Relaxed structures from a DFT study of Si(OEt)4 adsorbed on Ru(0001), with a full layer of H in fcc hollows

They can include metastable forms and reference structures, such as a clean host or a free molecule. Learned potentials proposed many of the starting structures, and made any amorphous part.

A slab (C8H36O4Ru64Si), relaxed in r2SCAN+rVV10 with the first 32 atoms held:
113
Lattice="10.788 0 0 -5.394 9.3427 0 0 0 31" pbc="T T F"
Ru 0 1.557 5
Ru 2.697 1.557 5
Ru 5.394 1.557 5
Ru 8.091 1.557 5
Ru -1.349 3.893 5
Ru 1.349 3.893 5
Ru 4.045 3.893 5
Ru 6.743 3.893 5
Ru -2.697 6.229 5
Ru 0 6.229 5
Ru 2.697 6.229 5
Ru 5.394 6.229 5
Ru -4.045 8.564 5
Ru -1.349 8.564 5
Ru 1.349 8.564 5
Ru 4.045 8.564 5
Ru 1.349 0.779 7.126
Ru 4.045 0.779 7.126
Ru 6.743 0.779 7.126
Ru 9.44 0.779 7.126
Ru 0 3.114 7.126
Ru 2.697 3.114 7.126
Ru 5.394 3.114 7.126
Ru 8.091 3.114 7.126
Ru -1.349 5.45 7.126
Ru 1.349 5.45 7.126
Ru 4.045 5.45 7.126
Ru 6.743 5.45 7.126
Ru -2.697 7.786 7.126
Ru 0 7.786 7.126
Ru 2.697 7.786 7.126
Ru 5.394 7.786 7.126
Ru 0.005 1.556 9.232
Ru 2.703 1.555 9.235
Ru 5.398 1.555 9.235
Ru 8.097 1.556 9.229
Ru -1.343 3.891 9.234
Ru 1.353 3.89 9.233
Ru 4.051 3.89 9.234
Ru 6.748 3.889 9.23
Ru -2.691 6.226 9.229
Ru 0.004 6.225 9.229
Ru 2.702 6.226 9.231
Ru 5.4 6.226 9.229
Ru -4.04 8.562 9.232
Ru -1.344 8.562 9.236
Ru 1.354 8.561 9.232
Ru 4.051 8.562 9.232
Ru 1.36 0.778 11.337
Ru 4.051 0.777 11.34
Ru 6.752 0.776 11.336
Ru 9.446 0.778 11.335
Ru 0.01 3.109 11.339
Ru 2.704 3.107 11.341
Ru 5.401 3.109 11.339
Ru 8.099 3.109 11.338
Ru -1.34 5.446 11.337
Ru 1.355 5.446 11.337
Ru 4.052 5.448 11.334
Ru 6.751 5.447 11.336
Ru -2.689 7.782 11.339
Ru 0.009 7.78 11.336
Ru 2.705 7.781 11.338
Ru 5.402 7.78 11.335
H -1.338 2.33 12.377
H 1.356 2.334 12.376
H 6.75 2.328 12.375
H 4.06 2.351 12.366
H -2.688 4.665 12.374
H 0.012 4.667 12.376
H 2.701 4.669 12.364
H 5.409 4.671 12.363
H -4.036 6.997 12.373
H -1.343 7.008 12.374
H 1.365 7.001 12.377
H 4.057 7.015 12.372
H -5.388 9.335 12.354
H -2.708 9.318 12.365
H 0.035 9.327 12.351
H 2.708 9.332 12.369
H 5.107 3.368 14.364
H 3.744 5.49 14.388
H -0.293 8.116 14.404
H -4.237 8.513 14.404
H 9.777 0.448 14.491
O 4.101 0.527 14.639
H 6.753 0.657 14.557
O 1.477 1.111 15.026
O 3.193 3.005 15.05
C 4.464 3.641 15.211
C -0.388 8.899 15.165
C -4.493 9.164 15.248
C 4.273 5.137 15.275
H 5.244 5.638 15.316
Si 3.016 1.434 15.434
C 4.796 9.302 15.376
C 6.353 0.179 15.455
H 4.334 8.317 15.469
H 1.668 8.757 15.779
H 4.953 3.278 16.125
H -0.811 8.447 16.067
H 6.268 0.93 16.243
H 3.693 5.42 16.155
H -4.07 8.712 16.156
H 9.926 0.557 16.251
O 3.28 1.127 17.018
H 1.386 1.616 17.711
H 2.728 3.713 17.698
C 2.427 1.61 18.056
C 2.84 2.994 18.51
H 3.882 2.992 18.835
H 2.501 0.895 18.88
H 2.218 3.32 19.346

A slab (C8H36O4Ru64Si), relaxed in r2SCAN+rVV10 with the first 32 atoms held:
113
Lattice="10.788 0 0 -5.394 9.3427 0 0 0 31" pbc="T T F"
Ru 0 1.557 5
Ru 2.697 1.557 5
Ru 5.394 1.557 5
Ru 8.091 1.557 5
Ru -1.349 3.893 5
Ru 1.349 3.893 5
Ru 4.045 3.893 5
Ru 6.743 3.893 5
Ru -2.697 6.229 5
Ru 0 6.229 5
Ru 2.697 6.229 5
Ru 5.394 6.229 5
Ru -4.045 8.564 5
Ru -1.349 8.564 5
Ru 1.349 8.564 5
Ru 4.045 8.564 5
Ru 1.349 0.779 7.126
Ru 4.045 0.779 7.126
Ru 6.743 0.779 7.126
Ru 9.44 0.779 7.126
Ru 0 3.114 7.126
Ru 2.697 3.114 7.126
Ru 5.394 3.114 7.126
Ru 8.091 3.114 7.126
Ru -1.349 5.45 7.126
Ru 1.349 5.45 7.126
Ru 4.045 5.45 7.126
Ru 6.743 5.45 7.126
Ru -2.697 7.786 7.126
Ru 0 7.786 7.126
Ru 2.697 7.786 7.126
Ru 5.394 7.786 7.126
Ru 0.004 1.555 9.235
Ru 2.702 1.555 9.232
Ru 5.399 1.555 9.232
Ru 8.097 1.554 9.231
Ru -1.343 3.89 9.234
Ru 1.352 3.89 9.235
Ru 4.05 3.891 9.232
Ru 6.747 3.891 9.23
Ru -2.693 6.225 9.233
Ru 0.004 6.226 9.233
Ru 2.702 6.226 9.232
Ru 5.399 6.226 9.23
Ru -4.041 8.561 9.228
Ru -1.344 8.561 9.23
Ru 1.354 8.561 9.231
Ru 4.051 8.561 9.232
Ru 1.357 0.775 11.336
Ru 4.053 0.774 11.336
Ru 6.75 0.774 11.338
Ru 9.446 0.776 11.338
Ru 0.007 3.112 11.341
Ru 2.701 3.108 11.335
Ru 5.402 3.111 11.336
Ru 8.098 3.11 11.338
Ru -1.339 5.443 11.338
Ru 1.353 5.446 11.34
Ru 4.054 5.447 11.337
Ru 6.748 5.446 11.338
Ru -2.692 7.783 11.335
Ru 0.009 7.782 11.335
Ru 2.703 7.782 11.338
Ru 5.402 7.78 11.336
H 5.403 0.003 12.371
H 1.359 2.317 12.365
H 4.064 2.32 12.363
H 6.754 2.328 12.374
H 9.433 2.332 12.365
H 0.02 4.675 12.375
H 2.705 4.682 12.357
H 5.398 4.664 12.378
H 8.092 4.658 12.37
H -4.031 7.002 12.378
H -1.346 7.012 12.354
H 1.36 7 12.374
H 4.056 7.002 12.376
H -5.384 9.334 12.363
H -2.677 9.335 12.373
H 2.701 9.334 12.375
H 2.708 3.158 14.19
H -1.303 5.564 14.21
H 9.731 1.027 14.33
H 1.424 0.597 14.457
H -0.032 7.722 14.49
H 5.138 2.956 14.719
O -0.12 2.744 14.868
H 3.334 4.653 14.892
H -1.707 7.854 15.048
C 3.127 3.598 15.106
C -0.451 1.385 15.169
C -0.884 5.873 15.176
C -0.744 7.374 15.242
C 0.78 0.52 15.338
O 0.402 5.269 15.331
C 4.384 2.863 15.504
H -4.903 8.816 15.457
H 4.177 1.802 15.657
Si 0.577 3.765 15.927
H -1.565 5.512 15.957
H 9.715 1.358 16.069
H 1.359 0.824 16.213
O 2.166 3.512 16.158
H -0.386 7.688 16.224
H 4.792 3.275 16.428
O -0.154 3.533 17.359
H 0.966 5.955 17.994
C 0.369 3.974 18.613
H -0.69 5.852 18.614
H 1.393 3.605 18.726
C 0.329 5.482 18.744
H -0.248 3.504 19.383
H 0.682 5.784 19.733

A slab (C8H36O4Ru64Si), relaxed in r2SCAN+rVV10 with the first 32 atoms held:
113
Lattice="10.788 0 0 -5.394 9.3427 0 0 0 31" pbc="T T F"
Ru 0 1.557 5
Ru 2.697 1.557 5
Ru 5.394 1.557 5
Ru 8.091 1.557 5
Ru -1.349 3.893 5
Ru 1.349 3.893 5
Ru 4.045 3.893 5
Ru 6.743 3.893 5
Ru -2.697 6.229 5
Ru 0 6.229 5
Ru 2.697 6.229 5
Ru 5.394 6.229 5
Ru -4.045 8.564 5
Ru -1.349 8.564 5
Ru 1.349 8.564 5
Ru 4.045 8.564 5
Ru 1.349 0.779 7.126
Ru 4.045 0.779 7.126
Ru 6.743 0.779 7.126
Ru 9.44 0.779 7.126
Ru 0 3.114 7.126
Ru 2.697 3.114 7.126
Ru 5.394 3.114 7.126
Ru 8.091 3.114 7.126
Ru -1.349 5.45 7.126
Ru 1.349 5.45 7.126
Ru 4.045 5.45 7.126
Ru 6.743 5.45 7.126
Ru -2.697 7.786 7.126
Ru 0 7.786 7.126
Ru 2.697 7.786 7.126
Ru 5.394 7.786 7.126
Ru 0.005 1.555 9.232
Ru 2.702 1.555 9.234
Ru 5.399 1.555 9.236
Ru 8.097 1.555 9.232
Ru -1.343 3.89 9.231
Ru 1.353 3.89 9.23
Ru 4.051 3.89 9.233
Ru 6.748 3.889 9.231
Ru -2.692 6.225 9.229
Ru 0.005 6.226 9.232
Ru 2.702 6.226 9.232
Ru 5.399 6.226 9.231
Ru -4.041 8.562 9.232
Ru -1.343 8.562 9.234
Ru 1.353 8.562 9.232
Ru 4.051 8.562 9.23
Ru 1.357 0.774 11.338
Ru 4.055 0.776 11.34
Ru 6.75 0.774 11.339
Ru 9.447 0.774 11.338
Ru 0.008 3.111 11.338
Ru 2.705 3.11 11.339
Ru 5.401 3.109 11.339
Ru 8.099 3.109 11.335
Ru -1.341 5.446 11.337
Ru 1.357 5.444 11.336
Ru 4.053 5.446 11.338
Ru 6.75 5.446 11.336
Ru -2.688 7.781 11.335
Ru 0.006 7.784 11.335
Ru 2.706 7.783 11.337
Ru 5.4 7.782 11.337
H 5.414 0.006 12.367
H -1.332 2.327 12.372
H 1.361 2.336 12.373
H 4.047 2.34 12.372
H 6.756 2.322 12.364
H -2.688 4.674 12.367
H 0.004 4.667 12.373
H 2.71 4.666 12.376
H 5.408 4.68 12.368
H -1.346 6.993 12.369
H 1.374 6.994 12.358
H 4.055 7.002 12.376
H 6.746 6.998 12.367
H -5.387 9.333 12.374
H -2.692 9.326 12.357
H 2.707 9.336 12.377
H 5.546 3.166 14.247
H 0.015 7.862 14.192
H 1.72 0.785 14.355
H 8.053 3.119 14.5
H -2.854 7.746 14.464
H 0.995 5.623 14.696
O 3.675 0.783 14.897
H 1.624 8.017 14.905
H 7.354 4.643 15.072
C 0.597 7.692 15.109
C 2.324 0.419 15.192
C 6.031 2.954 15.21
C 7.409 3.567 15.261
C -3.236 8.265 15.348
O 6.136 1.538 15.368
C 0.549 6.231 15.487
H -4.294 8.013 15.46
H -0.483 5.904 15.63
Si 4.904 0.652 15.956
H 5.391 3.374 15.996
H 1.998 0.945 16.095
H 7.869 3.405 16.237
H -2.695 7.896 16.222
O 0.057 8.48 16.169
H 1.101 6.056 16.412
O 4.347 1.164 17.393
H 6.999 1.418 18.046
C 4.987 0.914 18.646
H 6.065 2.78 18.685
H -0.204 9.185 18.741
C 6.265 1.713 18.797
H 4.266 1.192 19.418
H 6.699 1.546 19.785

The free adsorbate (C8H20O4Si), relaxed in r2SCAN+rVV10:
33
C8H20O4Si
Si -0.219 -0.133 -0.402
C -0.088 1.279 2.766
C -0.596 -0.055 2.263
O 0.164 -0.511 1.142
H -0.213 2.05 2.004
H 0.969 1.211 3.025
H -0.643 1.584 3.656
H -1.655 0.016 1.991
H -0.501 -0.82 3.038
C 0.991 3.567 -1.041
C 1.199 2.102 -0.74
O -0.067 1.446 -0.739
H 1.948 4.092 -1.056
H 0.511 3.689 -2.012
H 0.354 4.026 -0.284
H 1.847 1.639 -1.492
H 1.683 1.976 0.238
C 3.025 -1.435 -0.514
C 1.685 -2.03 -0.885
O 0.779 -1.019 -1.323
H 3.445 -0.885 -1.357
H 2.916 -0.753 0.331
H 3.726 -2.223 -0.231
H 1.791 -2.733 -1.716
H 1.26 -2.57 -0.034
C -3.781 -1.706 -1.022
C -2.324 -1.747 -0.63
O -1.787 -0.428 -0.708
H -3.889 -1.331 -2.04
H -4.217 -2.705 -0.97
H -4.338 -1.048 -0.354
H -2.211 -2.133 0.392
H -1.763 -2.41 -1.299

A slab (C8H36O4Ru64Si), relaxed in rev-vdW-DF2 with the first 32 atoms held:
113
Lattice="10.8452 0 0 -5.4226 9.3922 0 0 0 31.1643" pbc="T T F"
Ru 0 1.565 5.027
Ru 2.711 1.565 5.027
Ru 5.423 1.565 5.027
Ru 8.134 1.565 5.027
Ru -1.356 3.914 5.027
Ru 1.356 3.914 5.027
Ru 4.066 3.914 5.027
Ru 6.779 3.914 5.027
Ru -2.711 6.262 5.027
Ru 0 6.262 5.027
Ru 2.711 6.262 5.027
Ru 5.423 6.262 5.027
Ru -4.066 8.609 5.027
Ru -1.356 8.609 5.027
Ru 1.356 8.609 5.027
Ru 4.066 8.609 5.027
Ru 1.356 0.783 7.164
Ru 4.066 0.783 7.164
Ru 6.779 0.783 7.164
Ru 9.49 0.783 7.164
Ru 0 3.131 7.164
Ru 2.711 3.131 7.164
Ru 5.423 3.131 7.164
Ru 8.134 3.131 7.164
Ru -1.356 5.479 7.164
Ru 1.356 5.479 7.164
Ru 4.066 5.479 7.164
Ru 6.779 5.479 7.164
Ru -2.711 7.827 7.164
Ru 0 7.827 7.164
Ru 2.711 7.827 7.164
Ru 5.423 7.827 7.164
Ru 0.005 1.564 9.28
Ru 2.717 1.563 9.283
Ru 5.427 1.563 9.283
Ru 8.139 1.564 9.278
Ru -1.351 3.911 9.282
Ru 1.36 3.91 9.282
Ru 4.072 3.911 9.282
Ru 6.784 3.91 9.28
Ru -2.706 6.259 9.279
Ru 0.004 6.258 9.278
Ru 2.716 6.259 9.28
Ru 5.428 6.258 9.278
Ru -4.061 8.607 9.28
Ru -1.351 8.607 9.283
Ru 1.361 8.607 9.28
Ru 4.072 8.607 9.28
Ru 1.366 0.782 11.395
Ru 4.072 0.781 11.397
Ru 6.786 0.78 11.395
Ru 9.496 0.782 11.394
Ru 0.01 3.126 11.398
Ru 2.717 3.125 11.399
Ru 5.429 3.126 11.397
Ru 8.141 3.126 11.398
Ru -1.348 5.475 11.397
Ru 1.362 5.475 11.397
Ru 4.073 5.477 11.393
Ru 6.786 5.476 11.395
Ru -2.705 7.824 11.398
Ru 0.008 7.823 11.395
Ru 2.718 7.822 11.396
Ru 5.43 7.822 11.394
H -1.346 2.342 12.444
H 1.363 2.344 12.447
H 6.784 2.339 12.444
H 4.079 2.36 12.436
H -2.703 4.69 12.442
H 0.011 4.692 12.444
H 2.717 4.694 12.436
H 5.434 4.696 12.432
H -4.058 7.037 12.443
H -1.351 7.044 12.44
H 1.369 7.04 12.444
H 4.077 7.048 12.44
H -5.417 9.386 12.425
H -2.714 9.373 12.438
H 0.028 9.38 12.424
H 2.721 9.385 12.438
H 5.137 3.427 14.469
H 3.752 5.545 14.539
H -0.501 8.075 14.5
H -4.275 8.594 14.521
H 9.834 0.514 14.615
H 6.816 0.335 14.726
O 4.16 0.559 14.796
O 1.498 1.14 15.174
O 3.231 3.033 15.195
C 4.505 3.684 15.34
C -0.499 8.843 15.292
C 4.296 5.183 15.424
C -4.525 9.243 15.38
C 10.241 0.013 15.506
H 5.269 5.698 15.466
Si 3.049 1.456 15.592
H 4.335 8.42 15.597
C 0.92 9.276 15.611
H 1.522 8.406 15.918
H 5.022 3.313 16.245
H -0.987 8.415 16.184
H 3.716 5.45 16.32
H -4.109 8.767 16.288
H 6.351 0.62 16.429
H 9.983 0.616 16.389
O 3.303 1.141 17.188
H 1.391 1.618 17.881
H 2.734 3.729 17.933
C 2.438 1.603 18.235
C 2.847 2.98 18.729
H 2.507 0.864 19.048
H 3.895 2.974 19.061
H 2.216 3.282 19.579

A slab (C8H36O4Ru64Si), relaxed in vdW-DF2 with the first 32 atoms held:
113
Lattice="11.1785 0 0 -5.5893 9.6809 0 0 0 32.1222" pbc="T T F"
Ru 0 1.613 5.181
Ru 2.795 1.613 5.181
Ru 5.589 1.613 5.181
Ru 8.384 1.613 5.181
Ru -1.398 4.034 5.181
Ru 1.398 4.034 5.181
Ru 4.191 4.034 5.181
Ru 6.987 4.034 5.181
Ru -2.795 6.455 5.181
Ru 0 6.455 5.181
Ru 2.795 6.455 5.181
Ru 5.589 6.455 5.181
Ru -4.191 8.874 5.181
Ru -1.398 8.874 5.181
Ru 1.398 8.874 5.181
Ru 4.191 8.874 5.181
Ru 1.398 0.807 7.384
Ru 4.191 0.807 7.384
Ru 6.987 0.807 7.384
Ru 9.782 0.807 7.384
Ru 0 3.227 7.384
Ru 2.795 3.227 7.384
Ru 5.589 3.227 7.384
Ru 8.384 3.227 7.384
Ru -1.398 5.647 7.384
Ru 1.398 5.647 7.384
Ru 4.191 5.647 7.384
Ru 6.987 5.647 7.384
Ru -2.795 8.068 7.384
Ru 0 8.068 7.384
Ru 2.795 8.068 7.384
Ru 5.589 8.068 7.384
Ru 0.006 1.612 9.565
Ru 2.801 1.611 9.567
Ru 5.594 1.611 9.567
Ru 8.39 1.612 9.563
Ru -1.392 4.031 9.568
Ru 1.402 4.031 9.567
Ru 4.197 4.031 9.566
Ru 6.993 4.031 9.565
Ru -2.788 6.451 9.564
Ru 0.005 6.45 9.563
Ru 2.8 6.452 9.565
Ru 5.596 6.451 9.563
Ru -4.186 8.871 9.566
Ru -1.392 8.872 9.568
Ru 1.403 8.871 9.565
Ru 4.198 8.872 9.565
Ru 1.407 0.808 11.745
Ru 4.195 0.807 11.745
Ru 6.995 0.806 11.744
Ru 9.786 0.807 11.744
Ru 0.01 3.222 11.75
Ru 2.799 3.221 11.748
Ru 5.596 3.223 11.746
Ru 8.391 3.222 11.748
Ru -1.389 5.645 11.747
Ru 1.403 5.644 11.747
Ru 4.198 5.646 11.741
Ru 6.993 5.646 11.746
Ru -2.788 8.065 11.749
Ru 0.007 8.063 11.745
Ru 2.801 8.064 11.748
Ru 5.596 8.062 11.745
H 0.022 9.67 12.748
H -1.391 2.416 12.772
H 1.403 2.416 12.774
H 4.202 2.434 12.761
H 6.989 2.415 12.773
H -2.789 4.836 12.769
H 0.009 4.837 12.771
H 2.799 4.841 12.76
H 5.597 4.839 12.762
H -4.187 7.258 12.773
H -1.391 7.265 12.773
H 1.407 7.259 12.773
H 4.199 7.264 12.771
H -5.586 9.675 12.753
H -2.8 9.666 12.762
H 2.801 9.675 12.769
H 5.107 3.673 14.961
H 3.58 5.697 15.032
H -0.442 8.533 15.021
H -4.335 8.925 15.023
H 10.247 0.524 15.082
H 6.935 0.634 15.138
O 4.251 0.681 15.293
O 1.567 1.188 15.703
O 3.239 3.15 15.723
C 4.486 3.9 15.834
C -0.461 9.308 15.792
C 4.166 5.391 15.902
H 5.093 5.972 15.916
C -4.617 9.547 15.878
C 10.633 0.014 15.967
C 6.534 0.174 16.044
H 4.573 8.708 16.028
Si 3.122 1.554 16.113
H 1.615 9.042 16.341
H 5.034 3.582 16.729
H -0.882 8.88 16.705
H 10.351 0.592 16.849
H 6.521 0.922 16.841
H 3.592 5.625 16.802
H -4.221 9.077 16.786
O 3.411 1.243 17.718
H 1.55 1.851 18.474
H 3.063 3.842 18.62
C 2.584 1.732 18.814
C 3.125 3.051 19.37
H 2.603 0.954 19.58
H 4.167 2.936 19.676
H 2.54 3.358 20.241
